Relaxed structures from a DFT study of Sn on Ge's site at the intrinsic stacking fault on (111) in Ge (Fd-3m)

They can include metastable forms, forms that only their symmetry keeps from distorting, and reference structures, such as a clean host or a free molecule. Many lattices were held, and may come from another functional. Learned potentials proposed many of the starting structures, and made any amorphous part.

A periodic cell with the fault and a point defect at one site (191 Ge and 1 Sn atoms), relaxed in r2SCAN:
192
Lattice="12.0491 -6.9566 0 0 13.9131 0 0 0 26.2725" pbc="T T T"
Ge 6.019 -3.476 2.433
Ge 10.04 -3.479 2.436
Ge 0 -0.001 2.439
Ge 4.017 0 2.436
Ge 8.033 -0.001 2.44
Ge 2.009 3.478 2.436
Ge 6.03 3.48 2.432
Ge 10.041 3.477 2.436
Ge 0 6.95 2.432
Ge 4.017 6.956 2.44
Ge 8.032 6.956 2.436
Ge 2.008 10.434 2.436
Ge 8.027 -4.634 3.245
Ge 4.023 2.322 3.245
Ge 0.001 9.268 3.245
Ge 2.01 -1.16 3.255
Ge 6.024 -1.159 3.258
Ge 10.042 -1.161 3.257
Ge 0.001 2.32 3.255
Ge 8.035 2.319 3.257
Ge 2.009 5.796 3.257
Ge 6.026 5.797 3.257
Ge 10.04 5.796 3.255
Ge 4.016 9.276 3.258
Ge 8.022 -4.632 5.7
Ge 2.009 -1.16 5.714
Ge 6.023 -1.159 5.718
Ge 10.041 -1.162 5.717
Ge 0 2.319 5.714
Ge 4.027 2.324 5.7
Ge 8.035 2.319 5.717
Ge 2.009 5.795 5.717
Ge 6.026 5.798 5.717
Ge 10.04 5.796 5.714
Ge 0 9.263 5.7
Ge 4.015 9.275 5.718
Ge 10.027 -5.789 6.511
Ge 4.016 -2.319 6.538
Ge 8.031 -2.319 6.534
Ge 2.023 1.168 6.511
Ge 6.026 1.161 6.534
Ge 10.043 1.158 6.534
Ge 0.001 4.637 6.537
Ge 4.019 4.637 6.534
Ge 8.034 4.638 6.537
Ge 2.008 8.114 6.534
Ge 6.024 8.117 6.534
Ge 0.001 11.577 6.511
Ge 10.023 -5.788 8.96
Ge 8.031 -2.321 8.992
Ge 2.024 1.168 8.96
Ge 6.023 1.159 8.992
Ge 10.041 1.158 8.992
Ge -0.001 4.637 8.996
Ge 4.017 4.636 8.992
Ge 8.032 4.637 8.996
Ge 2.006 8.115 8.992
Ge 6.024 8.116 8.992
Ge -0.001 11.575 8.96
Ge 4.015 11.594 8.997
Ge 0 0 9.68
Ge 6.024 -3.479 9.819
Ge 10.039 -3.479 9.817
Ge 4.016 0.002 9.817
Ge 8.033 -0.001 9.813
Ge 2.01 3.477 9.817
Ge 6.025 3.478 9.819
Ge 10.043 3.477 9.817
Ge 0 6.956 9.819
Ge 4.016 6.956 9.813
Ge 8.033 6.958 9.817
Ge 2.006 10.434 9.817
Ge 6.019 -3.475 12.297
Ge 10.018 -3.45 12.296
Sn 0 0 12.286
Ge 4.054 0.006 12.296
Ge 8.033 0 12.289
Ge 10.029 3.443 12.296
Ge 2.033 3.507 12.296
Ge 6.032 3.481 12.297
Ge 0.001 6.95 12.296
Ge 4.017 6.956 12.289
Ge 7.996 6.963 12.296
Ge 2.022 10.4 12.296
Ge 4.01 -2.316 13.123
Ge 8.015 -2.302 13.121
Ge 10.034 1.135 13.121
Ge 6.048 1.164 13.121
Ge 0 4.631 13.123
Ge 8.038 4.641 13.123
Ge 4.034 4.655 13.121
Ge 2.015 8.092 13.121
Ge 6 8.121 13.122
Ge 9.932 -5.735 13.163
Ge 2.116 1.221 13.163
Ge 0 11.469 13.163
Ge 10.021 -5.785 15.624
Ge 4.015 -2.318 15.601
Ge 8.03 -2.316 15.598
Ge 2.029 1.171 15.624
Ge 6.029 1.16 15.598
Ge 10.041 1.155 15.598
Ge 0.001 4.635 15.601
Ge 4.02 4.641 15.598
Ge 8.036 4.639 15.601
Ge 2.01 8.112 15.599
Ge 6.021 8.117 15.599
Ge 0.001 11.571 15.624
Ge 6.024 -3.477 16.422
Ge 10.039 -3.468 16.434
Ge 0.001 0.001 16.4
Ge 4.028 -0.002 16.434
Ge 8.034 0 16.425
Ge 2.013 3.489 16.434
Ge 6.028 3.479 16.421
Ge 10.036 3.471 16.434
Ge 0.002 6.955 16.421
Ge 4.018 6.957 16.425
Ge 8.024 6.955 16.434
Ge 2.016 10.427 16.434
Ge 6.025 -3.479 18.879
Ge 10.04 -3.473 18.887
Ge 0 0 18.863
Ge 4.022 -0.003 18.887
Ge 8.033 -0.001 18.882
Ge 2.009 3.484 18.887
Ge 6.025 3.478 18.879
Ge 10.037 3.474 18.887
Ge 0 6.956 18.879
Ge 4.017 6.956 18.882
Ge 8.028 6.954 18.887
Ge 2.013 10.431 18.887
Ge 8.033 -4.637 19.699
Ge 2.008 -1.159 19.693
Ge 6.029 -1.162 19.703
Ge 10.042 -1.156 19.703
Ge 0.001 2.317 19.693
Ge 4.018 2.319 19.699
Ge 8.03 2.317 19.703
Ge 2.009 5.801 19.703
Ge 6.022 5.795 19.703
Ge 10.043 5.798 19.693
Ge 0.001 9.275 19.699
Ge 4.02 9.273 19.703
Ge 8.033 -4.638 22.158
Ge 2.007 -1.159 22.153
Ge 6.027 -1.161 22.16
Ge 10.041 -1.158 22.16
Ge 0.001 2.316 22.152
Ge 4.017 2.318 22.158
Ge 8.032 2.317 22.16
Ge 2.009 5.798 22.16
Ge 6.024 5.796 22.16
Ge 10.043 5.798 22.152
Ge 0 9.275 22.158
Ge 4.018 9.274 22.16
Ge 10.042 -5.798 22.974
Ge 4.016 -2.318 22.972
Ge 8.035 -2.319 22.977
Ge 2.009 1.159 22.974
Ge 6.025 1.159 22.977
Ge 10.042 1.16 22.977
Ge 0.001 4.635 22.972
Ge 4.016 4.637 22.977
Ge 8.036 4.638 22.972
Ge 2.009 8.117 22.977
Ge 6.026 8.115 22.978
Ge 0.001 11.594 22.974
Ge 10.042 -5.798 25.433
Ge 4.015 -2.318 25.43
Ge 8.033 -2.319 25.435
Ge 2.008 1.159 25.433
Ge 6.025 1.159 25.435
Ge 10.041 1.159 25.435
Ge 0 4.634 25.429
Ge 4.017 4.637 25.435
Ge 8.035 4.638 25.429
Ge 2.009 8.115 25.435
Ge 6.025 8.115 25.435
Ge 0 11.594 25.433
Ge 6.022 -3.477 26.248
Ge 6.029 3.48 26.248
Ge 0.001 6.953 26.248
Ge 10.042 -3.479 26.251
Ge 0.001 0 26.252
Ge 4.017 0 26.251
Ge 8.034 0 26.253
Ge 2.009 3.478 26.251
Ge 10.042 3.478 26.251
Ge 4.017 6.956 26.253
Ge 8.034 6.956 26.251
Ge 2.009 10.435 26.251

A periodic cell with the fault and a point defect at one site (191 Ge and 1 Sn atoms), relaxed in r2SCAN:
192
Lattice="12.0491 -6.9566 0 0 13.9131 0 0 0 26.2725" pbc="T T T"
Ge 6.017 -3.474 2.429
Ge 10.04 -3.479 2.436
Ge 0 0 2.44
Ge 4.016 0 2.436
Ge 8.033 0 2.439
Ge 2.008 3.477 2.436
Ge 6.032 3.482 2.429
Ge 10.042 3.478 2.436
Ge 0 6.948 2.43
Ge 4.016 6.956 2.439
Ge 8.033 6.957 2.436
Ge 2.007 10.434 2.436
Ge 8.024 -4.633 3.241
Ge 4.025 2.324 3.241
Ge 0 9.265 3.241
Ge 2.009 -1.16 3.259
Ge 6.023 -1.158 3.256
Ge 10.041 -1.162 3.256
Ge 0 2.319 3.259
Ge 8.035 2.32 3.256
Ge 2.009 5.795 3.256
Ge 6.027 5.799 3.256
Ge 10.041 5.797 3.259
Ge 4.015 9.276 3.256
Ge 8.018 -4.63 5.694
Ge 2.01 -1.161 5.719
Ge 6.024 -1.157 5.716
Ge 10.04 -1.162 5.716
Ge 0.001 2.32 5.719
Ge 4.031 2.327 5.694
Ge 8.036 2.319 5.716
Ge 2.01 5.794 5.716
Ge 6.026 5.799 5.716
Ge 10.04 5.796 5.719
Ge 0 9.258 5.694
Ge 4.013 9.275 5.716
Ge 10.021 -5.785 6.508
Ge 4.019 -2.32 6.536
Ge 8.03 -2.318 6.533
Ge 2.03 1.171 6.509
Ge 6.028 1.162 6.533
Ge 10.042 1.156 6.533
Ge 0.001 4.638 6.536
Ge 4.02 4.639 6.533
Ge 8.032 4.637 6.536
Ge 2.008 8.112 6.533
Ge 6.022 8.118 6.533
Ge 0.001 11.57 6.508
Ge 9.934 -5.736 8.952
Ge 4.013 -2.317 8.994
Ge 8.016 -2.304 8.992
Ge 10.036 1.136 8.992
Ge 2.116 1.22 8.952
Ge 6.046 1.167 8.992
Ge 0 4.633 8.994
Ge 8.036 4.639 8.994
Ge 4.033 4.652 8.992
Ge 2.012 8.092 8.992
Ge 6.002 8.122 8.992
Ge 0 11.469 8.952
Ge 6.02 -3.476 9.817
Ge 10.019 -3.451 9.816
Sn 0.001 -0.001 9.819
Ge 4.053 0.005 9.816
Ge 8.033 0 9.818
Ge 10.027 3.444 9.816
Ge 2.031 3.506 9.816
Ge 6.03 3.482 9.817
Ge 0 6.95 9.818
Ge 4.016 6.956 9.817
Ge 7.997 6.961 9.816
Ge 2.022 10.401 9.816
Ge 6.026 -3.478 12.294
Ge 10.04 -3.48 12.295
Ge 4.018 0.002 12.295
Ge 8.034 0 12.294
Ge 2.011 3.477 12.295
Ge 6.026 3.479 12.294
Ge 10.044 3.478 12.295
Ge 0.001 6.956 12.295
Ge 4.017 6.957 12.293
Ge 8.034 6.959 12.295
Ge 2.008 10.434 12.295
Ge 0.001 0 12.424
Ge 4.016 -2.319 13.119
Ge 8.033 -2.319 13.122
Ge 6.025 1.16 13.122
Ge 10.041 1.159 13.122
Ge 0 4.636 13.12
Ge 4.016 4.638 13.122
Ge 8.034 4.638 13.119
Ge 2.008 8.115 13.122
Ge 6.024 8.116 13.122
Ge 10.026 -5.789 13.154
Ge 2.024 1.168 13.154
Ge 0.001 11.575 13.154
Ge 10.031 -5.79 15.622
Ge 4.016 -2.318 15.598
Ge 8.033 -2.318 15.599
Ge 2.021 1.166 15.622
Ge 6.026 1.16 15.598
Ge 10.042 1.158 15.599
Ge 0.001 4.636 15.598
Ge 4.018 4.638 15.599
Ge 8.035 4.639 15.597
Ge 2.009 8.115 15.598
Ge 6.024 8.117 15.598
Ge 0.001 11.581 15.622
Ge 6.025 -3.477 16.42
Ge 10.041 -3.471 16.43
Ge 0.002 0 16.42
Ge 4.025 -0.002 16.43
Ge 8.034 0.001 16.42
Ge 2.011 3.486 16.43
Ge 6.028 3.48 16.419
Ge 10.038 3.474 16.43
Ge 0.002 6.956 16.42
Ge 4.018 6.957 16.42
Ge 8.028 6.955 16.43
Ge 2.015 10.431 16.43
Ge 6.025 -3.478 18.877
Ge 10.041 -3.474 18.884
Ge 0 0 18.876
Ge 4.02 -0.002 18.884
Ge 8.033 0 18.877
Ge 2.008 3.482 18.884
Ge 6.025 3.478 18.877
Ge 10.038 3.476 18.884
Ge 0 6.956 18.877
Ge 4.016 6.956 18.877
Ge 8.029 6.954 18.884
Ge 2.012 10.433 18.884
Ge 8.033 -4.637 19.697
Ge 2.008 -1.159 19.696
Ge 6.028 -1.161 19.699
Ge 10.041 -1.156 19.7
Ge 0.001 2.319 19.697
Ge 4.017 2.319 19.697
Ge 8.031 2.317 19.699
Ge 2.009 5.8 19.7
Ge 6.022 5.796 19.699
Ge 10.042 5.797 19.696
Ge 0.001 9.275 19.697
Ge 4.02 9.274 19.699
Ge 8.032 -4.638 22.156
Ge 2.007 -1.159 22.155
Ge 6.026 -1.16 22.157
Ge 10.041 -1.158 22.157
Ge 0 2.318 22.155
Ge 4.016 2.319 22.156
Ge 8.031 2.317 22.157
Ge 2.008 5.798 22.157
Ge 6.023 5.796 22.157
Ge 10.042 5.797 22.154
Ge 0 9.275 22.156
Ge 4.017 9.274 22.157
Ge 10.041 -5.797 22.974
Ge 4.016 -2.318 22.971
Ge 8.034 -2.319 22.976
Ge 2.009 1.16 22.974
Ge 6.024 1.159 22.976
Ge 10.041 1.16 22.976
Ge 0 4.637 22.971
Ge 4.016 4.637 22.976
Ge 8.034 4.638 22.971
Ge 2.009 8.117 22.976
Ge 6.025 8.115 22.975
Ge 0 11.594 22.974
Ge 10.041 -5.797 25.433
Ge 4.013 -2.318 25.428
Ge 8.032 -2.319 25.434
Ge 2.008 1.159 25.433
Ge 6.024 1.159 25.434
Ge 10.041 1.159 25.434
Ge 0 4.634 25.428
Ge 4.016 4.637 25.434
Ge 8.035 4.639 25.428
Ge 2.008 8.116 25.434
Ge 6.024 8.116 25.433
Ge 0 11.594 25.433
Ge 6.021 -3.476 26.246
Ge 6.029 3.481 26.246
Ge 0 6.952 26.246
Ge 10.042 -3.479 26.251
Ge 0 0 26.252
Ge 4.016 0 26.251
Ge 8.033 0 26.252
Ge 2.008 3.478 26.251
Ge 10.041 3.479 26.25
Ge 4.017 6.957 26.252
Ge 8.033 6.956 26.25
Ge 2.008 10.435 26.251

A periodic cell with the fault and a point defect at one site (191 Ge and 1 Sn atoms), relaxed in r2SCAN:
192
Lattice="12.0491 -6.9566 0 0 13.9131 0 0 0 26.2725" pbc="T T T"
Ge 10.03 -3.473 2.422
Ge 4.017 -0.001 2.434
Ge 8.032 0.001 2.439
Ge 12.048 -0.002 2.438
Ge 2.008 3.479 2.434
Ge 6.035 3.484 2.422
Ge 10.042 3.478 2.439
Ge 4.017 6.955 2.439
Ge 8.033 6.957 2.439
Ge 12.048 6.955 2.434
Ge 2.008 10.422 2.421
Ge 6.023 10.434 2.438
Ge 12.036 -4.63 3.233
Ge 4.03 2.327 3.233
Ge 2.008 12.738 3.233
Ge 8.032 -4.636 3.256
Ge 6.025 -1.16 3.257
Ge 10.039 -1.16 3.256
Ge 8.034 2.32 3.256
Ge 2.008 5.797 3.257
Ge 6.026 5.797 3.256
Ge 10.041 5.797 3.258
Ge 0.001 9.274 3.256
Ge 4.015 9.274 3.256
Ge 8.034 -4.638 5.717
Ge 12.031 -4.627 5.685
Ge 6.027 -1.161 5.717
Ge 10.041 -1.16 5.717
Ge 4.034 2.329 5.685
Ge 8.031 2.319 5.717
Ge 2.008 5.801 5.718
Ge 6.024 5.796 5.717
Ge 10.038 5.795 5.718
Ge 0 9.276 5.717
Ge 4.016 9.277 5.717
Ge 2.008 12.733 5.685
Ge 2.008 1.16 6.4
Ge 4.019 -2.317 6.536
Ge 8.036 -2.32 6.539
Ge 6.025 1.157 6.537
Ge 10.041 1.16 6.534
Ge 0.003 4.64 6.536
Ge 4.015 4.639 6.537
Ge 8.031 4.637 6.54
Ge 12.047 4.639 6.536
Ge 2.009 8.119 6.539
Ge 6.025 8.116 6.534
Ge 10.041 8.114 6.536
Ge 8.038 -2.321 8.998
Ge 12.034 -2.286 8.997
Sn 2.009 1.16 8.992
Ge 6.06 1.156 8.997
Ge 10.04 1.159 8.991
Ge 8.028 4.635 8.998
Ge 12.028 4.609 8.997
Ge 4.031 4.671 8.997
Ge 2.008 8.122 8.998
Ge 6.024 8.116 8.991
Ge 10.005 8.112 8.997
Ge 4.037 11.566 8.997
Ge 10.045 -3.48 9.822
Ge 8.056 -0.004 9.819
Ge 12.043 0.022 9.819
Ge 6.021 3.477 9.822
Ge 10.026 3.462 9.819
Ge 4.024 6.979 9.819
Ge 8.011 6.952 9.818
Ge 2.009 10.44 9.822
Ge 6.041 10.419 9.819
Ge 4.124 -0.061 9.862
Ge 2.008 3.603 9.861
Ge 11.943 6.895 9.861
Ge 6.028 -3.48 12.296
Ge 10.043 -3.478 12.299
Ge 4.038 -0.01 12.322
Ge 8.038 0 12.297
Ge 2.01 3.503 12.322
Ge 6.025 3.479 12.3
Ge 10.04 3.477 12.296
Ge 12.03 6.946 12.321
Ge 0 6.961 12.296
Ge 4.019 6.962 12.296
Ge 8.031 6.957 12.296
Ge 2.01 10.438 12.299
Ge 8.034 -2.319 13.123
Ge 12.042 -2.311 13.135
Ge 2.008 1.16 13.102
Ge 6.035 1.163 13.136
Ge 10.041 1.16 13.125
Ge 4.024 4.646 13.136
Ge 8.033 4.638 13.123
Ge 12.047 4.628 13.135
Ge 2.008 8.117 13.123
Ge 6.025 8.116 13.125
Ge 10.031 8.119 13.135
Ge 4.02 11.585 13.135
Ge 10.037 -5.794 15.607
Ge 8.033 -2.317 15.6
Ge 12.046 -2.315 15.608
Ge 2.009 1.161 15.584
Ge 6.03 1.163 15.608
Ge 10.042 1.16 15.6
Ge 4.021 4.641 15.608
Ge 8.035 4.639 15.6
Ge 2.009 8.116 15.6
Ge 6.025 8.117 15.6
Ge 0.001 11.59 15.607
Ge 4.018 11.59 15.608
Ge 6.028 -3.479 16.425
Ge 10.04 -3.475 16.427
Ge 0.003 0.002 16.416
Ge 4.017 0.002 16.417
Ge 8.037 0.001 16.425
Ge 2.01 3.478 16.417
Ge 6.029 3.481 16.427
Ge 10.041 3.478 16.425
Ge 0.001 6.96 16.425
Ge 4.019 6.96 16.425
Ge 8.032 6.957 16.425
Ge 2.01 10.433 16.427
Ge 6.025 -3.479 18.88
Ge 10.039 -3.478 18.882
Ge 0.001 0.001 18.873
Ge 4.014 0.001 18.874
Ge 8.033 0 18.88
Ge 2.008 3.476 18.874
Ge 6.026 3.479 18.882
Ge 10.04 3.477 18.88
Ge 0 6.957 18.88
Ge 4.016 6.957 18.88
Ge 8.032 6.956 18.88
Ge 2.008 10.433 18.882
Ge 8.033 -4.638 19.699
Ge 2.008 -1.159 19.694
Ge 6.023 -1.158 19.692
Ge 10.041 -1.159 19.699
Ge 0.001 2.319 19.694
Ge 4.016 2.319 19.695
Ge 8.034 2.319 19.699
Ge 2.009 5.796 19.692
Ge 6.025 5.798 19.699
Ge 10.043 5.798 19.692
Ge 0 9.276 19.699
Ge 4.017 9.275 19.699
Ge 8.031 -4.638 22.157
Ge 2.008 -1.16 22.154
Ge 6.022 -1.158 22.15
Ge 10.04 -1.159 22.157
Ge 0 2.318 22.154
Ge 4.016 2.318 22.154
Ge 8.033 2.319 22.157
Ge 2.008 5.794 22.15
Ge 6.025 5.797 22.157
Ge 10.042 5.798 22.15
Ge -0.001 9.274 22.157
Ge 4.016 9.274 22.156
Ge 10.041 -5.797 22.972
Ge 4.016 -2.319 22.972
Ge 8.029 -2.317 22.97
Ge 2.008 1.159 22.973
Ge 6.024 1.159 22.972
Ge 10.041 1.159 22.976
Ge 0 4.637 22.972
Ge 4.016 4.637 22.972
Ge 8.036 4.639 22.97
Ge 2.008 8.112 22.97
Ge 6.025 8.116 22.976
Ge 0 11.594 22.972
Ge 10.04 -5.797 25.43
Ge 8.027 -2.316 25.427
Ge 12.048 -2.32 25.43
Ge 2.007 1.159 25.431
Ge 6.024 1.159 25.43
Ge 10.04 1.159 25.434
Ge 4.016 4.637 25.43
Ge 8.037 4.64 25.427
Ge 2.008 8.109 25.427
Ge 6.024 8.115 25.434
Ge -0.001 11.593 25.43
Ge 4.015 11.593 25.429
Ge 10.035 -3.476 26.24
Ge 4.017 -0.001 26.248
Ge 2.008 3.479 26.248
Ge 6.03 3.481 26.24
Ge 12.048 6.955 26.248
Ge 2.008 10.428 26.239
Ge 6.023 -3.478 26.251
Ge 8.032 0 26.252
Ge 10.042 3.478 26.252
Ge 0 6.955 26.251
Ge 4.017 6.955 26.252
Ge 8.033 6.957 26.252

A periodic cell with the fault and a point defect at one site (191 Ge and 1 Sn atoms), relaxed in r2SCAN:
192
Lattice="12.0491 -6.9566 0 0 13.9131 0 0 0 26.2725" pbc="T T T"
Ge 6.029 -3.48 2.439
Ge 10.027 -3.446 2.441
Sn 0 0 2.438
Ge 4.051 -0.004 2.442
Ge 8.033 0 2.437
Ge 2.022 3.511 2.441
Ge 6.02 3.476 2.44
Ge 10.02 3.45 2.441
Ge 0 6.962 2.439
Ge 4.016 6.957 2.437
Ge 7.998 6.953 2.442
Ge 2.029 10.407 2.442
Ge 8.036 -4.639 3.261
Ge 2.115 -1.221 3.303
Ge 6.047 -1.165 3.26
Ge 10.036 -1.137 3.26
Ge 4.014 2.318 3.262
Ge 8.017 2.304 3.26
Ge 0.001 2.442 3.303
Ge 9.935 5.736 3.303
Ge 2.014 5.82 3.26
Ge 6.003 5.792 3.26
Ge 0 9.279 3.261
Ge 4.033 9.26 3.26
Ge 8.031 -4.636 5.722
Ge 2.029 -1.171 5.748
Ge 6.027 -1.16 5.722
Ge 10.041 -1.156 5.722
Ge 0 2.344 5.748
Ge 4.018 2.321 5.722
Ge 8.03 2.319 5.722
Ge 2.008 5.801 5.722
Ge 6.022 5.796 5.722
Ge 10.02 5.786 5.749
Ge 0 9.274 5.721
Ge 4.018 9.275 5.722
Ge 10.039 -5.795 6.538
Ge 8.035 -2.317 6.541
Ge 2.01 1.161 6.538
Ge 6.025 1.158 6.541
Ge 10.039 1.162 6.541
Ge 4.015 4.64 6.541
Ge 2.01 8.118 6.541
Ge 6.025 8.115 6.541
Ge 0 11.593 6.538
Ge 4.031 -2.326 6.563
Ge 8.018 4.63 6.563
Ge 0 4.655 6.562
Ge 10.04 -5.796 8.996
Ge 4.024 -2.324 9.013
Ge 8.033 -2.319 8.999
Ge 12.048 -2.308 9.013
Ge 2.007 1.16 8.996
Ge 6.022 1.159 8.999
Ge 10.039 1.162 8.999
Ge 4.013 4.638 8.999
Ge 8.022 4.633 9.013
Ge 12.048 4.638 8.996
Ge 2.007 8.118 8.999
Ge 6.025 8.116 8.998
Ge 6.031 -3.481 9.829
Ge 10.041 -3.477 9.821
Ge 0 0.001 9.818
Ge 4.016 0 9.821
Ge 8.032 0.001 9.82
Ge 2.007 3.48 9.821
Ge 6.017 3.475 9.829
Ge 10.04 3.48 9.821
Ge -0.001 6.966 9.829
Ge 4.016 6.958 9.82
Ge 8.032 6.957 9.821
Ge 2.009 10.436 9.821
Ge 6.028 -3.478 12.301
Ge 10.041 -3.477 12.296
Ge 0 0.002 12.294
Ge 4.016 0.003 12.296
Ge 8.033 0.002 12.296
Ge 2.009 3.48 12.296
Ge 6.022 3.478 12.301
Ge 10.042 3.48 12.296
Ge 0 6.961 12.301
Ge 4.017 6.958 12.295
Ge 8.033 6.959 12.296
Ge 2.008 10.436 12.296
Ge 10.041 -5.796 13.122
Ge 4.016 -2.318 13.118
Ge 8.034 -2.317 13.123
Ge 2.007 1.16 13.121
Ge 6.024 1.159 13.123
Ge 10.039 1.161 13.123
Ge -0.001 4.639 13.119
Ge 4.014 4.64 13.123
Ge 8.032 4.639 13.119
Ge 2.009 8.118 13.123
Ge 6.024 8.115 13.123
Ge -0.001 11.596 13.121
Ge 10.041 -5.796 15.597
Ge 4.015 -2.316 15.593
Ge 8.033 -2.317 15.598
Ge 2.008 1.161 15.597
Ge 6.025 1.16 15.598
Ge 10.04 1.161 15.598
Ge 0 4.638 15.593
Ge 4.016 4.64 15.598
Ge 8.034 4.64 15.593
Ge 2.009 8.118 15.598
Ge 6.024 8.117 15.598
Ge 0 11.596 15.597
Ge 6.023 -3.475 16.414
Ge 10.042 -3.476 16.418
Ge 0.001 0.002 16.419
Ge 4.017 0.002 16.417
Ge 8.034 0.002 16.42
Ge 2.009 3.481 16.417
Ge 6.028 3.482 16.414
Ge 10.042 3.481 16.417
Ge 0.001 6.956 16.414
Ge 4.017 6.959 16.42
Ge 8.034 6.958 16.417
Ge 2.01 10.437 16.417
Ge 6.02 -3.475 18.868
Ge 10.04 -3.477 18.873
Ge 0 0.001 18.876
Ge 4.017 0.001 18.873
Ge 8.032 0.001 18.876
Ge 2.008 3.48 18.873
Ge 6.029 3.482 18.869
Ge 10.041 3.479 18.873
Ge 0 6.952 18.869
Ge 4.016 6.957 18.876
Ge 8.032 6.958 18.873
Ge 2.008 10.435 18.873
Ge 8.027 -4.633 19.681
Ge 2.01 -1.159 19.691
Ge 6.024 -1.158 19.692
Ge 10.041 -1.159 19.692
Ge 0 2.321 19.691
Ge 4.022 2.323 19.681
Ge 8.034 2.32 19.692
Ge 2.008 5.798 19.692
Ge 6.025 5.799 19.692
Ge 10.04 5.798 19.691
Ge 0 9.27 19.681
Ge 4.016 9.277 19.692
Ge 8.023 -4.631 22.135
Ge 2.009 -1.159 22.15
Ge 0 2.321 22.15
Ge 4.026 2.325 22.136
Ge 10.04 5.797 22.149
Ge 0 9.264 22.136
Ge 6.024 -1.158 22.152
Ge 10.04 -1.16 22.152
Ge 8.033 2.319 22.152
Ge 2.009 5.797 22.152
Ge 6.025 5.799 22.152
Ge 4.015 9.276 22.152
Ge 10.027 -5.788 22.948
Ge 2.023 1.169 22.948
Ge 0 11.579 22.948
Ge 4.017 -2.318 22.971
Ge 8.032 -2.318 22.97
Ge 6.025 1.161 22.97
Ge 10.042 1.159 22.97
Ge 0 4.639 22.971
Ge 4.018 4.639 22.97
Ge 8.033 4.639 22.971
Ge 2.008 8.116 22.97
Ge 6.025 8.118 22.97
Ge 10.024 -5.787 25.399
Ge 4.019 -2.32 25.431
Ge 8.034 -2.319 25.43
Ge 2.024 1.169 25.399
Ge 6.023 1.159 25.431
Ge 10.04 1.161 25.43
Ge 0 4.641 25.431
Ge 4.015 4.637 25.43
Ge 8.03 4.637 25.43
Ge 2.008 8.118 25.43
Ge 6.026 8.115 25.43
Ge 0 11.575 25.399
Ge 0 0 26.118
Ge 8.033 0 26.249
Ge 4.017 6.957 26.249
Ge 6.028 -3.479 26.252
Ge 10.044 -3.477 26.251
Ge 4.016 -0.002 26.252
Ge 2.006 3.48 26.251
Ge 6.022 3.478 26.252
Ge 10.039 3.48 26.251
Ge 0 6.96 26.252
Ge 8.034 6.955 26.251
Ge 2.011 10.437 26.251
